Relaxed structures from a DFT study of an adlayer of CH on Co(0001)

They can include metastable forms and reference structures, such as a clean host or a free molecule. Learned potentials proposed many of the starting structures, and made any amorphous part.

A slab (C8Co64H8, net moment 90.8 μB), relaxed in rev-vdW-DF2 with the first 32 atoms held:
80
Lattice="9.913 0 0 -4.9565 8.5849 0 0 0 22.5" pbc="T T F"
Co 0 1.431 6
Co 2.478 1.431 6
Co 4.957 1.431 6
Co 7.435 1.431 6
Co -1.239 3.577 6
Co 1.239 3.577 6
Co 3.717 3.577 6
Co 6.196 3.577 6
Co -2.478 5.723 6
Co 0 5.723 6
Co 2.478 5.723 6
Co 4.957 5.723 6
Co -3.717 7.87 6
Co -1.239 7.87 6
Co 1.239 7.87 6
Co 3.717 7.87 6
Co 1.239 0.715 8.001
Co 3.717 0.715 8.001
Co 6.196 0.715 8.001
Co 8.674 0.715 8.001
Co 0 2.862 8.001
Co 2.478 2.862 8.001
Co 4.957 2.862 8.001
Co 7.435 2.862 8.001
Co -1.239 5.008 8.001
Co 1.239 5.008 8.001
Co 3.717 5.008 8.001
Co 6.196 5.008 8.001
Co -2.478 7.154 8.001
Co 0 7.154 8.001
Co 2.478 7.154 8.001
Co 4.957 7.154 8.001
Co 0 1.428 10.03
Co 2.482 1.43 10.027
Co 4.958 1.43 10.03
Co 7.423 1.436 10.03
Co -1.233 3.574 10.014
Co 1.248 3.572 9.983
Co 3.719 3.575 10.027
Co 6.194 3.573 9.971
Co -2.48 5.725 10.013
Co 0.006 5.719 10.015
Co 2.481 5.724 10.03
Co 4.949 5.728 10.014
Co -3.726 7.874 10.014
Co -1.236 7.872 9.972
Co 1.229 7.876 10.029
Co 3.71 7.874 9.954
Co 1.265 0.723 11.94
Co -1.24 5.009 11.925
Co 3.724 4.981 11.94
Co 6.211 0.707 12.043
Co 2.511 2.843 12.025
Co 6.193 5.052 12.046
Co -2.518 7.134 12.046
Co 3.705 0.687 12.072
Co 8.668 0.734 12.062
Co -0.01 2.847 12.076
Co 4.975 2.886 12.072
Co 7.481 2.871 12.061
Co 1.247 5.024 12.076
Co 0.015 7.11 12.061
Co 2.459 7.15 12.062
Co 4.959 7.153 12.05
C 4.916 1.455 13.21
C 1.26 3.565 13.22
C 6.253 3.657 13.233
C -1.28 7.781 13.233
C 3.717 7.871 13.24
C 8.674 2.134 13.286
C 1.251 6.445 13.286
C 6.169 6.453 13.273
H 5.103 1.347 14.292
H 1.354 3.51 14.318
H 6.264 3.63 14.335
H -1.25 7.783 14.335
H 3.716 7.871 14.342
H 8.667 2.132 14.388
H 1.249 6.452 14.388
H 6.175 6.45 14.374

A slab (C8Co64H8, net moment 90.3 μB), relaxed in rev-vdW-DF2 with the first 32 atoms held:
80
Lattice="9.913 0 0 -4.9565 8.5849 0 0 0 22.5" pbc="T T F"
Co 0 1.431 6
Co 2.478 1.431 6
Co 4.957 1.431 6
Co 7.435 1.431 6
Co -1.239 3.577 6
Co 1.239 3.577 6
Co 3.717 3.577 6
Co 6.196 3.577 6
Co -2.478 5.723 6
Co 0 5.723 6
Co 2.478 5.723 6
Co 4.957 5.723 6
Co -3.717 7.87 6
Co -1.239 7.87 6
Co 1.239 7.87 6
Co 3.717 7.87 6
Co 1.239 0.715 8.001
Co 3.717 0.715 8.001
Co 6.196 0.715 8.001
Co 8.674 0.715 8.001
Co 0 2.862 8.001
Co 2.478 2.862 8.001
Co 4.957 2.862 8.001
Co 7.435 2.862 8.001
Co -1.239 5.008 8.001
Co 1.239 5.008 8.001
Co 3.717 5.008 8.001
Co 6.196 5.008 8.001
Co -2.478 7.154 8.001
Co 0 7.154 8.001
Co 2.478 7.154 8.001
Co 4.957 7.154 8.001
Co 0.012 1.424 10.035
Co 2.481 1.428 10.021
Co 4.955 1.427 9.992
Co 7.435 1.437 10.026
Co -1.244 3.574 10.026
Co 1.239 3.577 9.978
Co 3.704 3.584 10.023
Co 6.198 3.576 9.999
Co -2.476 5.726 9.992
Co -0.01 5.726 10.019
Co 2.478 5.724 10.002
Co 4.943 5.732 10.023
Co -3.713 7.869 10.021
Co -1.234 7.867 9.997
Co 1.231 7.877 10.019
Co 3.717 7.87 9.978
Co 1.285 0.689 11.947
Co 6.217 0.73 12.018
Co 2.479 2.839 12.009
Co 7.479 2.836 12.029
Co 4.955 2.901 12.045
Co -1.241 4.982 12.018
Co 3.742 4.994 12.025
Co 6.161 4.989 12.045
Co 4.976 7.165 12.009
Co 3.731 0.726 12.064
Co 8.677 0.728 12.075
Co -0.009 2.852 12.075
Co 1.242 5.027 12.056
Co -2.481 7.137 12.064
Co 0.039 7.132 12.071
Co 2.463 7.142 12.056
C 4.984 1.506 13.203
C 1.251 3.58 13.212
C -2.529 5.662 13.203
C -1.243 7.872 13.232
C 3.721 7.858 13.212
C -1.213 2.131 13.272
C 4.961 4.29 13.256
C 1.258 6.428 13.281
H 5.12 1.409 14.293
H 1.358 3.528 14.309
H -2.378 5.593 14.293
H -1.196 7.845 14.332
H 3.819 7.791 14.309
H 8.612 2.182 14.37
H 4.886 4.333 14.354
H 1.261 6.426 14.383

A slab (C9Co64H9, net moment 87 μB), relaxed in rev-vdW-DF2 with the first 32 atoms held:
82
Lattice="9.913 0 0 -4.9565 8.5849 0 0 0 22.5" pbc="T T F"
Co 0 1.431 6
Co 2.478 1.431 6
Co 4.957 1.431 6
Co 7.435 1.431 6
Co -1.239 3.577 6
Co 1.239 3.577 6
Co 3.717 3.577 6
Co 6.196 3.577 6
Co -2.478 5.723 6
Co 0 5.723 6
Co 2.478 5.723 6
Co 4.957 5.723 6
Co -3.717 7.87 6
Co -1.239 7.87 6
Co 1.239 7.87 6
Co 3.717 7.87 6
Co 1.239 0.715 8.001
Co 3.717 0.715 8.001
Co 6.196 0.715 8.001
Co 8.674 0.715 8.001
Co 0 2.862 8.001
Co 2.478 2.862 8.001
Co 4.957 2.862 8.001
Co 7.435 2.862 8.001
Co -1.239 5.008 8.001
Co 1.239 5.008 8.001
Co 3.717 5.008 8.001
Co 6.196 5.008 8.001
Co -2.478 7.154 8.001
Co 0 7.154 8.001
Co 2.478 7.154 8.001
Co 4.957 7.154 8.001
Co 0.027 1.415 10.037
Co 2.491 1.431 9.995
Co 4.952 1.436 9.997
Co 7.438 1.435 10.02
Co -1.241 3.572 10.02
Co 1.239 3.572 9.956
Co 3.708 3.572 10.046
Co 6.204 3.572 10.007
Co -2.485 5.724 9.997
Co 0 5.733 10.005
Co 2.49 5.716 9.98
Co 4.956 5.734 10.046
Co -3.711 7.859 9.995
Co -1.248 7.875 10.018
Co 1.231 7.865 10.005
Co 3.721 7.872 9.956
Co 6.214 0.703 11.978
Co 7.487 2.831 12.049
Co -1.219 4.998 11.978
Co 1.242 5.039 12.025
Co 3.756 4.986 12.038
Co 0.013 7.147 12.024
Co 2.453 7.136 12.025
Co 1.302 0.679 12.06
Co 3.761 0.731 12.08
Co 8.659 0.729 12.065
Co -0.019 2.867 12.065
Co 2.425 2.871 12.067
Co 4.987 2.886 12.078
Co 6.19 4.97 12.078
Co -2.47 7.109 12.08
Co 4.922 7.196 12.067
C 2.507 1.445 13.239
C 5.075 1.431 13.216
C 1.194 3.663 13.236
C -2.419 5.62 13.216
C 1.25 6.432 13.236
C -3.715 7.838 13.239
C 3.621 7.866 13.236
C -1.192 2.119 13.27
C 4.967 4.286 13.274
H 2.507 1.448 14.341
H 5.161 1.401 14.314
H 1.18 3.651 14.338
H -2.35 5.562 14.315
H 1.194 6.465 14.336
H -3.718 7.836 14.341
H 3.624 7.883 14.338
H 8.656 2.157 14.37
H 4.883 4.335 14.372

A slab (C9Co64H9, net moment 88.8 μB), relaxed in rev-vdW-DF2 with the first 32 atoms held:
82
Lattice="9.913 0 0 -4.9565 8.5849 0 0 0 22.5" pbc="T T F"
Co 0 1.431 6
Co 2.478 1.431 6
Co 4.957 1.431 6
Co 7.435 1.431 6
Co -1.239 3.577 6
Co 1.239 3.577 6
Co 3.717 3.577 6
Co 6.196 3.577 6
Co -2.478 5.723 6
Co 0 5.723 6
Co 2.478 5.723 6
Co 4.957 5.723 6
Co -3.717 7.87 6
Co -1.239 7.87 6
Co 1.239 7.87 6
Co 3.717 7.87 6
Co 1.239 0.715 8.001
Co 3.717 0.715 8.001
Co 6.196 0.715 8.001
Co 8.674 0.715 8.001
Co 0 2.862 8.001
Co 2.478 2.862 8.001
Co 4.957 2.862 8.001
Co 7.435 2.862 8.001
Co -1.239 5.008 8.001
Co 1.239 5.008 8.001
Co 3.717 5.008 8.001
Co 6.196 5.008 8.001
Co -2.478 7.154 8.001
Co 0 7.154 8.001
Co 2.478 7.154 8.001
Co 4.957 7.154 8.001
Co 3.722 7.875 9.943
Co 0.01 1.437 10.014
Co 2.487 1.426 10.04
Co 4.953 1.427 10.043
Co 7.429 1.437 10.013
Co -1.238 3.579 10.019
Co 1.25 3.567 9.975
Co 3.719 3.556 10.041
Co 6.19 3.567 9.977
Co -2.48 5.72 10.014
Co 0.004 5.72 10.013
Co 2.49 5.722 10.011
Co 4.948 5.722 10.011
Co -3.711 7.871 10.001
Co -1.236 7.88 9.986
Co 1.238 7.87 9.999
Co -1.236 5.016 11.939
Co 3.722 4.966 11.935
Co 1.208 0.69 12.002
Co 6.235 0.689 12.002
Co 8.678 0.731 12.043
Co 1.252 5.046 12.045
Co 6.189 5.045 12.047
Co -2.509 7.112 12.044
Co 0.043 7.113 12.041
Co 2.48 7.153 12.036
Co 4.965 7.15 12.037
Co -0.032 2.868 12.067
Co 2.45 2.874 12.097
Co 4.991 2.876 12.102
Co 7.476 2.864 12.066
Co 3.721 0.679 12.191
C 2.381 1.417 13.229
C 5.065 1.414 13.232
C 1.179 3.667 13.246
C 6.274 3.667 13.247
C -1.232 7.668 13.248
C 3.726 7.87 13.224
C 8.677 2.122 13.277
C 6.163 6.449 13.267
C 1.281 6.451 13.265
H 2.185 1.353 14.312
H 5.255 1.355 14.316
H 6.298 3.65 14.348
H 1.153 3.651 14.348
H -1.233 7.618 14.349
H 3.724 7.872 14.326
H 8.68 2.108 14.379
H 1.284 6.452 14.366
H 6.167 6.452 14.368

A slab (C9Co64H9, net moment 88.3 μB), relaxed in rev-vdW-DF2 with the first 32 atoms held:
82
Lattice="9.913 0 0 -4.9565 8.5849 0 0 0 22.5" pbc="T T F"
Co 0 1.431 6
Co 2.478 1.431 6
Co 4.957 1.431 6
Co 7.435 1.431 6
Co -1.239 3.577 6
Co 1.239 3.577 6
Co 3.717 3.577 6
Co 6.196 3.577 6
Co -2.478 5.723 6
Co 0 5.723 6
Co 2.478 5.723 6
Co 4.957 5.723 6
Co -3.717 7.87 6
Co -1.239 7.87 6
Co 1.239 7.87 6
Co 3.717 7.87 6
Co 1.239 0.715 8.001
Co 3.717 0.715 8.001
Co 6.196 0.715 8.001
Co 8.674 0.715 8.001
Co 0 2.862 8.001
Co 2.478 2.862 8.001
Co 4.957 2.862 8.001
Co 7.435 2.862 8.001
Co -1.239 5.008 8.001
Co 1.239 5.008 8.001
Co 3.717 5.008 8.001
Co 6.196 5.008 8.001
Co -2.478 7.154 8.001
Co 0 7.154 8.001
Co 2.478 7.154 8.001
Co 4.957 7.154 8.001
Co 0.003 1.434 9.992
Co 2.488 1.434 9.965
Co 4.978 1.427 10.008
Co 7.439 1.436 10.014
Co -1.248 3.571 10.006
Co 1.242 3.585 10.019
Co 3.738 3.58 10.026
Co 6.204 3.574 10.032
Co -2.496 5.714 10.034
Co 0.001 5.722 10.002
Co 2.467 5.725 10.028
Co 4.956 5.721 9.966
Co -3.712 7.869 9.983
Co -1.255 7.873 10.02
Co 1.241 7.875 9.997
Co 3.707 7.875 10.012
Co 1.247 0.709 12.033
Co 3.747 0.726 11.994
Co 4.955 2.806 12.007
Co 0.034 2.862 11.985
Co 1.272 4.974 12.045
Co -2.461 7.131 12.019
Co 2.479 7.135 12.018
Co 4.964 7.197 12.03
Co 6.206 0.69 12.086
Co 8.736 0.697 12.052
Co 2.491 2.876 12.061
Co 3.683 5.028 12.068
Co 6.132 5.026 12.085
Co -1.218 5.054 12.053
Co -0.039 7.141 12.051
Co 7.467 2.883 12.188
C 2.497 1.422 13.198
C 6.106 3.579 13.231
C -1.067 3.665 13.223
C 4.889 5.825 13.243
C 1.194 7.786 13.212
C 0.047 0.004 13.262
C 7.505 1.35 13.258
C 2.509 4.268 13.269
C -1.25 6.447 13.258
H 2.593 1.356 14.295
H 5.925 3.527 14.317
H -0.924 3.615 14.315
H 4.869 5.82 14.345
H 1.342 7.71 14.303
H 7.514 1.282 14.358
H 2.431 4.304 14.368
H -1.327 6.491 14.356
H -4.901 8.583 14.363

A slab (C9Co64H9, net moment 88.3 μB), relaxed in rev-vdW-DF2 with the first 32 atoms held:
82
Lattice="9.913 0 0 -4.9565 8.5849 0 0 0 22.5" pbc="T T F"
Co 0 1.431 6
Co 2.478 1.431 6
Co 4.957 1.431 6
Co 7.435 1.431 6
Co -1.239 3.577 6
Co 1.239 3.577 6
Co 3.717 3.577 6
Co 6.196 3.577 6
Co -2.478 5.723 6
Co 0 5.723 6
Co 2.478 5.723 6
Co 4.957 5.723 6
Co -3.717 7.87 6
Co -1.239 7.87 6
Co 1.239 7.87 6
Co 3.717 7.87 6
Co 1.239 0.715 8.001
Co 3.717 0.715 8.001
Co 6.196 0.715 8.001
Co 8.674 0.715 8.001
Co 0 2.862 8.001
Co 2.478 2.862 8.001
Co 4.957 2.862 8.001
Co 7.435 2.862 8.001
Co -1.239 5.008 8.001
Co 1.239 5.008 8.001
Co 3.717 5.008 8.001
Co 6.196 5.008 8.001
Co -2.478 7.154 8.001
Co 0 7.154 8.001
Co 2.478 7.154 8.001
Co 4.957 7.154 8.001
Co 2.483 1.436 9.94
Co 0.001 1.433 9.995
Co 4.97 1.433 10.002
Co 7.445 1.441 9.983
Co -1.247 3.567 10.006
Co 1.237 3.589 10.024
Co 3.734 3.582 10.021
Co 6.209 3.569 10.036
Co -2.487 5.71 10.042
Co 0.003 5.725 9.99
Co 2.481 5.719 10.026
Co 4.965 5.717 9.969
Co -3.705 7.872 9.98
Co -1.248 7.869 10.044
Co 1.23 7.868 10.009
Co 3.716 7.867 10.011
Co 2.437 7.147 11.931
Co 1.251 0.707 12.026
Co 3.738 0.734 12.046
Co 6.195 0.679 12.04
Co 8.725 0.678 12.041
Co 0.045 2.847 11.991
Co 4.945 2.837 12.009
Co 1.276 5.019 12.049
Co -2.476 7.101 12.034
Co 4.974 7.192 12.038
Co 2.484 2.875 12.051
Co -1.195 5.034 12.051
Co 3.682 5.025 12.076
Co 6.139 5.018 12.088
Co -0.031 7.185 12.136
Co 7.469 2.848 12.194
C 7.466 1.259 13.25
C 2.481 1.426 13.226
C -1.073 3.634 13.221
C 6.121 3.571 13.231
C 4.894 5.818 13.248
C 0.05 0.011 13.257
C 4.97 0.1 13.281
C 2.492 4.263 13.266
C -1.27 6.383 13.271
H 2.477 1.426 14.328
H 5.924 3.508 14.315
H -0.927 3.59 14.313
H 0.059 0.013 14.359
H 4.94 0.127 14.382
H 7.461 1.211 14.351
H 2.417 4.282 14.366
H 4.878 5.807 14.35
H -1.401 6.448 14.364

A slab (C10Co64H10, net moment 86 μB), relaxed in rev-vdW-DF2 with the first 32 atoms held:
84
Lattice="9.913 0 0 -4.9565 8.5849 0 0 0 22.5" pbc="T T F"
Co 0 1.431 6
Co 2.478 1.431 6
Co 4.957 1.431 6
Co 7.435 1.431 6
Co -1.239 3.577 6
Co 1.239 3.577 6
Co 3.717 3.577 6
Co 6.196 3.577 6
Co -2.478 5.723 6
Co 0 5.723 6
Co 2.478 5.723 6
Co 4.957 5.723 6
Co -3.717 7.87 6
Co -1.239 7.87 6
Co 1.239 7.87 6
Co 3.717 7.87 6
Co 1.239 0.715 8.001
Co 3.717 0.715 8.001
Co 6.196 0.715 8.001
Co 8.674 0.715 8.001
Co 0 2.862 8.001
Co 2.478 2.862 8.001
Co 4.957 2.862 8.001
Co 7.435 2.862 8.001
Co -1.239 5.008 8.001
Co 1.239 5.008 8.001
Co 3.717 5.008 8.001
Co 6.196 5.008 8.001
Co -2.478 7.154 8.001
Co 0 7.154 8.001
Co 2.478 7.154 8.001
Co 4.957 7.154 8.001
Co 0.026 1.416 10.03
Co 2.493 1.423 10.019
Co 4.949 1.428 10.004
Co 7.434 1.44 10.022
Co -1.247 3.574 10.022
Co 1.239 3.568 9.952
Co 3.703 3.574 10.03
Co 6.197 3.576 10.005
Co -2.479 5.732 10.004
Co -0.007 5.726 9.988
Co 2.485 5.719 9.967
Co 4.952 5.738 10.03
Co -3.703 7.86 10.019
Co -1.245 7.873 10.021
Co 1.233 7.874 9.988
Co 3.726 7.874 9.952
Co 6.23 0.713 11.987
Co -1.22 4.98 11.987
Co 1.243 5.037 12.006
Co 3.735 4.998 12.018
Co 0.053 7.124 12.04
Co 2.455 7.137 12.006
Co 1.281 0.692 12.075
Co 8.657 0.736 12.059
Co 7.474 2.839 12.06
Co -0.026 2.866 12.059
Co 2.422 2.886 12.065
Co 4.971 2.912 12.059
Co 6.16 4.971 12.059
Co 4.908 7.191 12.065
Co 3.767 0.738 12.189
Co -2.472 7.1 12.189
C 5.147 1.527 13.227
C 1.175 3.673 13.228
C -2.466 5.511 13.227
C 1.274 6.419 13.243
C 3.602 7.877 13.228
C 2.454 1.497 13.268
C -1.196 2.121 13.27
C 4.931 4.307 13.262
C -1.113 7.797 13.282
C -3.786 7.859 13.269
H 5.286 1.482 14.32
H 1.154 3.671 14.33
H -2.357 5.413 14.32
H 1.293 6.408 14.344
H 3.594 7.897 14.33
H 2.4 1.507 14.369
H 8.658 2.155 14.371
H 4.856 4.351 14.36
H -1.065 7.769 14.383
H -3.822 7.899 14.369

A slab (C10Co64H10, net moment 87.3 μB), relaxed in rev-vdW-DF2 with the first 32 atoms held:
84
Lattice="9.913 0 0 -4.9565 8.5849 0 0 0 22.5" pbc="T T F"
Co 0 1.431 6
Co 2.478 1.431 6
Co 4.957 1.431 6
Co 7.435 1.431 6
Co -1.239 3.577 6
Co 1.239 3.577 6
Co 3.717 3.577 6
Co 6.196 3.577 6
Co -2.478 5.723 6
Co 0 5.723 6
Co 2.478 5.723 6
Co 4.957 5.723 6
Co -3.717 7.87 6
Co -1.239 7.87 6
Co 1.239 7.87 6
Co 3.717 7.87 6
Co 1.239 0.715 8.001
Co 3.717 0.715 8.001
Co 6.196 0.715 8.001
Co 8.674 0.715 8.001
Co 0 2.862 8.001
Co 2.478 2.862 8.001
Co 4.957 2.862 8.001
Co 7.435 2.862 8.001
Co -1.239 5.008 8.001
Co 1.239 5.008 8.001
Co 3.717 5.008 8.001
Co 6.196 5.008 8.001
Co -2.478 7.154 8.001
Co 0 7.154 8.001
Co 2.478 7.154 8.001
Co 4.957 7.154 8.001
Co 3.721 7.868 9.931
Co 0.011 1.431 9.998
Co 7.428 1.43 9.995
Co -1.238 3.579 10.014
Co 1.255 3.568 9.981
Co 6.184 3.569 9.982
Co -2.477 5.722 10.017
Co -0.001 5.721 10.015
Co 2.483 5.714 9.997
Co 4.954 5.714 9.998
Co -3.71 7.877 9.998
Co -1.237 7.884 9.982
Co 1.236 7.875 9.995
Co 2.491 1.436 10.061
Co 4.948 1.436 10.06
Co 3.719 3.563 10.06
Co 1.207 0.694 12
Co 6.233 0.694 11.996
Co 8.676 0.716 12.021
Co -0.045 2.849 12.042
Co 7.487 2.844 12.042
Co -1.238 5.007 11.951
Co 3.72 5.046 11.998
Co 1.228 5.054 12.043
Co 6.212 5.054 12.047
Co -2.509 7.117 12.046
Co 0.041 7.118 12.042
Co 2.479 7.151 12.021
Co 4.963 7.15 12.024
Co 3.722 0.664 12.209
Co 2.438 2.885 12.202
Co 5.004 2.884 12.209
C 3.723 7.867 13.212
C 2.361 1.359 13.264
C 5.087 1.356 13.267
C 8.677 2.095 13.259
C 1.057 3.682 13.256
C 3.721 3.716 13.263
C 6.393 3.683 13.258
C 1.285 6.463 13.26
C 6.156 6.462 13.262
C -1.233 7.646 13.258
H 2.189 1.263 14.349
H 3.719 3.914 14.348
H 3.719 7.869 14.314
H 5.255 1.259 14.353
H 8.681 2.086 14.361
H 1.009 3.709 14.357
H 6.444 3.712 14.358
H 1.296 6.465 14.361
H 6.152 6.465 14.364
H -1.232 7.588 14.359

A slab (C10Co64H10, net moment 86.4 μB), relaxed in rev-vdW-DF2 with the first 32 atoms held:
84
Lattice="9.913 0 0 -4.9565 8.5849 0 0 0 22.5" pbc="T T F"
Co 0 1.431 6
Co 2.478 1.431 6
Co 4.957 1.431 6
Co 7.435 1.431 6
Co -1.239 3.577 6
Co 1.239 3.577 6
Co 3.717 3.577 6
Co 6.196 3.577 6
Co -2.478 5.723 6
Co 0 5.723 6
Co 2.478 5.723 6
Co 4.957 5.723 6
Co -3.717 7.87 6
Co -1.239 7.87 6
Co 1.239 7.87 6
Co 3.717 7.87 6
Co 1.239 0.715 8.001
Co 3.717 0.715 8.001
Co 6.196 0.715 8.001
Co 8.674 0.715 8.001
Co 0 2.862 8.001
Co 2.478 2.862 8.001
Co 4.957 2.862 8.001
Co 7.435 2.862 8.001
Co -1.239 5.008 8.001
Co 1.239 5.008 8.001
Co 3.717 5.008 8.001
Co 6.196 5.008 8.001
Co -2.478 7.154 8.001
Co 0 7.154 8.001
Co 2.478 7.154 8.001
Co 4.957 7.154 8.001
Co 1.241 3.576 9.933
Co 0.007 1.42 10.008
Co 2.482 1.424 9.999
Co 4.96 1.438 10.037
Co 7.432 1.425 10.046
Co -1.253 3.572 9.999
Co 3.723 3.58 10.033
Co 6.203 3.574 10.023
Co -2.474 5.732 10.008
Co -0.009 5.718 9.996
Co 2.48 5.712 9.969
Co 4.962 5.736 10.033
Co -3.705 7.863 10.04
Co -1.241 7.86 9.98
Co 1.239 7.867 9.975
Co 3.725 7.864 9.966
Co 1.251 0.738 12.012
Co 3.716 0.734 12.043
Co 6.173 0.72 12.024
Co 0 2.869 12.018
Co 2.463 2.856 12.029
Co -1.223 4.963 11.989
Co 1.246 5.019 12.008
Co 3.737 5.022 12.004
Co 0.053 7.141 12.027
Co 2.45 7.131 12.017
Co 8.679 0.722 12.062
Co 7.466 2.781 12.145
Co 6.18 4.983 12.061
Co 4.919 7.185 12.093
Co -2.449 7.132 12.191
Co 4.932 2.871 12.271
C 1.235 3.601 13.208
C -2.446 5.558 13.225
C 1.251 6.404 13.241
C -3.751 7.938 13.231
C -1.078 7.927 13.246
C 3.6 7.872 13.239
C 6.231 2.044 13.308
C -1.094 2.112 13.279
C 3.533 2.072 13.297
C 4.933 4.459 13.289
H 1.225 3.605 14.31
H -2.338 5.459 14.317
H 1.258 6.397 14.342
H 3.589 7.894 14.341
H -1.035 7.954 14.347
H -3.792 8.126 14.318
H 6.275 1.842 14.391
H 3.462 2.027 14.395
H -1.062 2.079 14.38
H 4.848 4.582 14.38

A slab (C10Co64H10, net moment 85.3 μB), relaxed in rev-vdW-DF2 with the first 32 atoms held:
84
Lattice="9.913 0 0 -4.9565 8.5849 0 0 0 22.5" pbc="T T F"
Co 0 1.431 6
Co 2.478 1.431 6
Co 4.957 1.431 6
Co 7.435 1.431 6
Co -1.239 3.577 6
Co 1.239 3.577 6
Co 3.717 3.577 6
Co 6.196 3.577 6
Co -2.478 5.723 6
Co 0 5.723 6
Co 2.478 5.723 6
Co 4.957 5.723 6
Co -3.717 7.87 6
Co -1.239 7.87 6
Co 1.239 7.87 6
Co 3.717 7.87 6
Co 1.239 0.715 8.001
Co 3.717 0.715 8.001
Co 6.196 0.715 8.001
Co 8.674 0.715 8.001
Co 0 2.862 8.001
Co 2.478 2.862 8.001
Co 4.957 2.862 8.001
Co 7.435 2.862 8.001
Co -1.239 5.008 8.001
Co 1.239 5.008 8.001
Co 3.717 5.008 8.001
Co 6.196 5.008 8.001
Co -2.478 7.154 8.001
Co 0 7.154 8.001
Co 2.478 7.154 8.001
Co 4.957 7.154 8.001
Co 1.24 3.573 9.949
Co 0.023 1.422 10.024
Co 2.479 1.43 9.999
Co 4.952 1.438 10.018
Co 7.435 1.423 10.046
Co -1.255 3.573 9.998
Co 3.713 3.576 10.022
Co 6.203 3.578 10.035
Co -2.474 5.729 10.003
Co -0.009 5.723 9.992
Co 2.485 5.72 9.963
Co 4.956 5.74 10.029
Co -3.701 7.867 10.032
Co -1.246 7.867 9.996
Co 1.245 7.872 9.969
Co 3.73 7.871 9.958
Co 6.148 0.729 12.009
Co -0.023 2.883 12.031
Co 2.447 2.888 12.049
Co -1.229 4.963 11.988
Co 1.246 5.044 11.997
Co 3.729 4.996 11.997
Co 0.062 7.144 12.02
Co 2.459 7.142 12.004
Co 1.284 0.713 12.096
Co 3.732 0.721 12.062
Co 8.69 0.727 12.062
Co 4.994 2.905 12.133
Co 6.164 5.003 12.069
Co 4.923 7.192 12.082
Co 7.455 2.772 12.16
Co -2.448 7.116 12.193
C 2.562 1.51 13.242
C 1.193 3.667 13.207
C -2.453 5.538 13.231
C 1.267 6.425 13.233
C -1.062 7.892 13.249
C 3.606 7.874 13.232
C -1.107 2.107 13.29
C 6.147 2.051 13.284
C 4.909 4.385 13.268
C -3.763 7.872 13.277
H 2.531 1.482 14.343
H 1.173 3.655 14.309
H -2.347 5.438 14.324
H 1.278 6.418 14.333
H 3.592 7.895 14.334
H 6.154 1.922 14.379
H -1.075 2.072 14.391
H 4.854 4.446 14.366
H -3.797 7.909 14.378
H -1.032 7.909 14.351

A slab (C12Co64H12, net moment 83.7 μB), relaxed in rev-vdW-DF2 with the first 32 atoms held:
88
Lattice="9.913 0 0 -4.9565 8.5849 0 0 0 22.5" pbc="T T F"
Co 0 1.431 6
Co 2.478 1.431 6
Co 4.957 1.431 6
Co 7.435 1.431 6
Co -1.239 3.577 6
Co 1.239 3.577 6
Co 3.717 3.577 6
Co 6.196 3.577 6
Co -2.478 5.723 6
Co 0 5.723 6
Co 2.478 5.723 6
Co 4.957 5.723 6
Co -3.717 7.87 6
Co -1.239 7.87 6
Co 1.239 7.87 6
Co 3.717 7.87 6
Co 1.239 0.715 8.001
Co 3.717 0.715 8.001
Co 6.196 0.715 8.001
Co 8.674 0.715 8.001
Co 0 2.862 8.001
Co 2.478 2.862 8.001
Co 4.957 2.862 8.001
Co 7.435 2.862 8.001
Co -1.239 5.008 8.001
Co 1.239 5.008 8.001
Co 3.717 5.008 8.001
Co 6.196 5.008 8.001
Co -2.478 7.154 8.001
Co 0 7.154 8.001
Co 2.478 7.154 8.001
Co 4.957 7.154 8.001
Co -0.009 1.433 9.977
Co 2.484 1.436 9.997
Co 4.957 1.431 10.004
Co 7.449 1.451 10.008
Co -1.242 3.585 10.03
Co 1.231 3.565 9.989
Co 3.722 3.573 10.017
Co 6.211 3.584 10.005
Co -2.471 5.712 10.002
Co -0.013 5.717 9.951
Co 2.484 5.731 9.994
Co 4.969 5.715 9.989
Co -3.732 7.858 10.003
Co -1.243 7.869 10.002
Co 1.246 7.878 9.983
Co 3.718 7.879 10.018
Co 1.288 0.707 12.003
Co 6.183 0.689 12.028
Co 0.033 2.85 12.032
Co 4.931 2.834 12.043
Co 1.275 5.001 11.995
Co 3.674 5.003 12.049
Co -2.491 7.191 12.014
Co 0.045 7.186 12.003
Co 2.458 7.151 11.996
Co 2.522 2.904 12.104
Co 6.187 5.016 12.143
Co -1.191 5.055 12.138
Co 4.932 7.127 12.061
Co 3.723 0.698 12.223
Co 8.712 0.711 12.152
Co 7.435 2.861 12.152
C 0.178 1.458 13.232
C -2.463 5.845 13.25
C 0.172 5.819 13.215
C 3.672 7.795 13.226
C 7.362 1.362 13.263
C 3.756 2.212 13.309
C 6.101 3.529 13.266
C -1.139 3.58 13.253
C 2.429 4.373 13.266
C 4.866 5.71 13.255
C -2.602 8.514 13.276
C 0.128 8.501 13.279
H 0.19 1.45 14.334
H 0.216 5.837 14.316
H 3.536 7.691 14.315
H 7.319 1.331 14.364
H 3.786 2.282 14.408
H -1.112 3.547 14.354
H 6.059 3.512 14.367
H 2.434 4.405 14.367
H 4.819 5.711 14.355
H -2.47 5.889 14.351
H -2.668 8.489 14.375
H 0.182 8.458 14.379
